Relaxed structures: P63/mmc K3P(0001) on P3221 SiO2(10-10)

2 cells of K3P(0001) on 2 of SiO2(10-10), with [11-20] along [0001]; the film is strained by −0.2% and −4.6% in the plane and +1.3% along its normal. The learned potential PET-MAD placed the film on the substrate, for up to three pairs of terminations. DFT then relaxed up to 6 Å on each side of the interface, with the rest of the substrate held and the rest of the film rigid, and the same atoms of each slab alone.

The interface (30 K, 60 O, 10 P and 30 Si atoms), relaxed in r2SCAN+rVV10:
130
Lattice="0 5.3827 0 -9.748 0 0 0 0 60.48" pbc="T T F"
O -5.275 4.505 7.277
O -0.401 4.505 7.277
Si -4.905 3.753 8.528
Si -0.031 3.753 8.528
O -5.613 2.419 9.071
O -0.739 2.419 9.071
O -8.673 4.196 9.624
O -3.799 4.196 9.624
O -7.62 1.178 10.215
O -2.746 1.178 10.215
Si -6.153 1.794 10.46
Si -1.279 1.794 10.46
Si -8.588 5.38 10.736
Si -3.714 5.38 10.736
O -5.193 0.599 10.967
O -0.319 0.599 10.967
O -6.186 2.972 11.563
O -1.312 2.972 11.563
O -8.052 4.76 12.12
O -3.178 4.76 12.12
Si -7.129 3.579 12.723
Si -2.255 3.579 12.723
O -8.072 2.396 13.287
O -3.198 2.396 13.287
O -6.204 4.193 13.888
O -1.33 4.193 13.888
O -5.219 1.19 14.456
O -0.345 1.19 14.456
Si -8.616 1.794 14.682
Si -3.742 1.794 14.682
Si -6.179 0 14.982
Si -1.305 0 14.982
O -7.656 0.604 15.208
O -2.782 0.604 15.208
O -8.641 2.984 15.776
O -3.767 2.984 15.776
O -5.636 4.779 16.374
O -0.762 4.779 16.374
Si -9.575 3.588 16.942
Si -4.701 3.588 16.942
O -5.636 2.398 17.511
O -0.762 2.398 17.511
O -8.641 4.193 18.109
O -3.767 4.193 18.109
O -7.656 1.19 18.677
O -2.782 1.19 18.677
Si -6.179 1.794 18.903
Si -1.305 1.794 18.903
Si -8.616 0 19.203
Si -3.742 0 19.203
O -5.219 0.604 19.429
O -0.345 0.604 19.429
O -6.204 2.984 19.997
O -1.33 2.984 19.997
O -8.073 4.779 20.595
O -3.199 4.779 20.595
Si -7.138 3.588 21.163
Si -2.264 3.588 21.163
O -8.073 2.398 21.732
O -3.199 2.398 21.732
O -6.204 4.193 22.33
O -1.33 4.193 22.33
O -5.219 1.19 22.898
O -0.345 1.19 22.898
Si -8.616 1.794 23.124
Si -3.742 1.794 23.124
Si -6.161 5.381 23.431
Si -1.324 5.363 23.424
O -2.777 0.605 23.642
O -7.659 0.604 23.656
O -8.573 3.002 24.216
O -3.768 2.977 24.225
O -0.875 4.605 24.795
O -5.579 4.829 24.802
Si -9.431 3.694 25.377
Si -4.547 3.742 25.444
O -5.512 2.708 26.202
O -8.596 4.787 26.243
O -0.131 2.308 26.277
O -3.478 4.466 26.391
Si -8.86 0.849 26.925
O -2.673 1.492 27.11
O -7.533 1.572 27.299
Si -5.941 2.007 27.597
O -5.124 0.612 27.703
Si -1.28 2.006 27.698
Si -3.521 0.079 27.757
O -0.274 0.695 28.017
O -1.139 3.074 28.811
O -5.937 2.851 28.923
K -3.549 2.708 29.964
K -8.39 2.878 29.995
K -5.879 5.117 30.249
K -1.336 5.233 30.446
P -8.444 0.568 32.207
P -3.609 4.129 32.758
K -5.392 1.388 33.176
K -0.398 3.428 33.193
K -2.182 1.135 34.639
K -7.056 3.826 34.639
K -8.691 1.136 36.337
P -5.473 1.137 36.338
K -3.817 3.828 36.337
P -0.599 3.829 36.338
K -2.183 1.136 38.037
K -7.057 3.828 38.037
K -5.423 1.136 39.687
K -0.549 3.828 39.687
K -8.663 1.136 41.386
P -2.131 1.137 41.389
P -7.005 3.828 41.389
K -3.789 3.828 41.386
K -5.423 1.136 43.087
K -0.549 3.827 43.087
K -2.182 1.135 44.738
K -7.056 3.826 44.738
K -8.691 1.136 46.436
P -5.473 1.137 46.436
K -3.817 3.828 46.436
P -0.599 3.829 46.436
K -2.183 1.136 48.136
K -7.057 3.828 48.136
K -5.416 1.135 49.827
K -0.542 3.827 49.827
P -2.103 1.128 51.529
P -6.977 3.819 51.529
K -8.638 1.135 51.554
K -3.764 3.826 51.554
K -5.465 1.135 53.324
K -0.591 3.826 53.324

The strained slab of P63/mmc K3P(0001) alone (30 K and 10 P atoms), relaxed in r2SCAN+rVV10:
40
Lattice="0 5.3827 0 -9.748 0 0 0 0 38.4" pbc="T T F"
K -1.538 0.777 7.266
K -5.351 3.464 7.5
K -8.842 3.469 8.495
P -2.346 3.468 9.076
P -7.131 0.779 9.194
K -3.975 0.776 9.792
K -0.495 0.78 10.678
K -5.954 3.469 10.829
K -7.273 0.778 12.473
K -2.399 3.469 12.473
K -4.034 0.779 14.171
P -0.816 0.781 14.171
K -8.908 3.471 14.171
P -5.69 3.472 14.171
K -7.274 0.779 15.871
K -2.4 3.471 15.871
K -0.766 0.779 17.52
K -5.64 3.471 17.52
P -7.222 0.78 19.222
K -4.006 0.779 19.22
K -8.88 3.471 19.22
P -2.348 3.471 19.222
K -0.766 0.779 20.92
K -5.64 3.47 20.92
K -7.273 0.778 22.571
K -2.399 3.469 22.571
K -4.034 0.779 24.27
P -0.816 0.781 24.27
K -8.908 3.471 24.27
P -5.69 3.472 24.27
K -7.274 0.779 25.969
K -2.4 3.471 25.969
K -0.759 0.778 27.66
K -5.633 3.47 27.66
P -7.194 0.771 29.362
K -3.981 0.778 29.388
K -8.855 3.47 29.388
P -2.32 3.463 29.362
K -0.808 0.778 31.157
K -5.682 3.469 31.157

The interface (30 K, 60 O, 10 P and 30 Si atoms), relaxed in r2SCAN+rVV10:
130
Lattice="0 5.3827 0 -9.748 0 0 0 0 60.48" pbc="T T F"
O -8.764 3.945 7.894
O -3.89 3.945 7.894
O -6.995 0.761 8.133
O -2.122 0.761 8.133
Si -8.28 5.165 8.684
Si -3.406 5.165 8.684
Si -5.91 1.584 8.901
Si -1.036 1.584 8.901
O -9.342 1.032 8.99
O -4.468 1.032 8.99
O -6.19 2.802 9.846
O -1.316 2.802 9.846
O -7.778 4.863 10.248
O -2.904 4.863 10.248
Si -7.112 3.586 10.943
Si -2.238 3.586 10.943
O -8.122 2.469 11.518
O -3.248 2.469 11.518
O -6.176 4.16 12.129
O -1.302 4.16 12.129
O -5.216 1.18 12.653
O -0.342 1.18 12.653
Si -8.619 1.802 12.897
Si -3.745 1.802 12.897
Si -6.179 0 13.198
Si -1.305 0 13.198
O -7.656 0.604 13.424
O -2.782 0.604 13.424
O -8.641 2.984 13.993
O -3.767 2.984 13.993
O -5.636 4.779 14.591
O -0.762 4.779 14.591
Si -9.575 3.588 15.159
Si -4.701 3.588 15.159
O -5.636 2.398 15.727
O -0.762 2.398 15.727
O -8.641 4.193 16.325
O -3.767 4.193 16.325
O -7.656 1.19 16.893
O -2.782 1.19 16.893
Si -6.179 1.794 17.119
Si -1.305 1.794 17.119
Si -8.616 0 17.419
Si -3.742 0 17.419
O -5.219 0.604 17.645
O -0.345 0.604 17.645
O -6.204 2.984 18.213
O -1.33 2.984 18.213
O -8.073 4.779 18.812
O -3.199 4.779 18.812
Si -7.138 3.588 19.38
Si -2.264 3.588 19.38
O -8.073 2.398 19.948
O -3.199 2.398 19.948
O -6.204 4.193 20.546
O -1.33 4.193 20.546
O -5.219 1.19 21.114
O -0.345 1.19 21.114
Si -8.616 1.794 21.34
Si -3.742 1.794 21.34
Si -6.179 0 21.64
Si -1.305 0 21.64
O -7.656 0.604 21.866
O -2.782 0.604 21.866
O -8.641 2.984 22.435
O -3.767 2.984 22.435
O -5.662 4.754 23.032
O -0.689 4.822 23.027
Si -9.671 3.516 23.578
Si -4.744 3.541 23.579
O -5.663 2.253 23.95
O -1.048 2.466 24.068
O -8.775 3.837 24.89
O -3.932 4.08 24.855
O -7.743 1.075 25.095
O -3.022 1.121 25.099
Si -6.254 1.73 25.34
Si -1.645 1.863 25.457
O -0.585 0.66 25.882
Si -3.881 5.366 25.86
O -5.405 0.555 26.028
O -6.577 3.098 26.208
Si -8.796 0.828 26.298
Si -8.144 3.51 26.329
O -1.724 2.884 26.697
O -8.768 2.24 27.155
O -8.346 4.894 27.173
O -3.271 4.909 27.275
O -4.119 2.408 27.74
Si -2.869 3.358 27.909
K -5.81 4.267 28.51
K -0.996 0.816 28.697
K -8.713 3.43 29.869
K -4.202 1.104 29.963
P -2.177 3.605 29.992
P -7.32 0.777 30.8
K -0.601 0.739 32.094
K -5.915 3.492 32.21
K -7.341 0.787 33.898
K -2.467 3.479 33.898
K -4.102 0.789 35.596
P -0.884 0.79 35.596
K -8.976 3.48 35.596
P -5.758 3.481 35.596
K -7.342 0.789 37.296
K -2.468 3.48 37.296
K -0.834 0.789 38.945
K -5.708 3.48 38.945
P -7.29 0.789 40.647
K -4.074 0.789 40.645
K -8.947 3.48 40.645
P -2.416 3.481 40.647
K -0.834 0.788 42.345
K -5.708 3.48 42.345
K -7.341 0.787 43.996
K -2.467 3.479 43.996
K -4.102 0.789 45.694
P -0.884 0.79 45.695
K -8.976 3.48 45.694
P -5.758 3.481 45.695
K -7.342 0.789 47.394
K -2.468 3.48 47.394
K -0.827 0.788 49.085
K -5.701 3.479 49.085
P -7.261 0.781 50.787
K -4.049 0.787 50.813
K -8.923 3.479 50.813
P -2.387 3.472 50.787
K -0.876 0.787 52.582
K -5.75 3.479 52.582
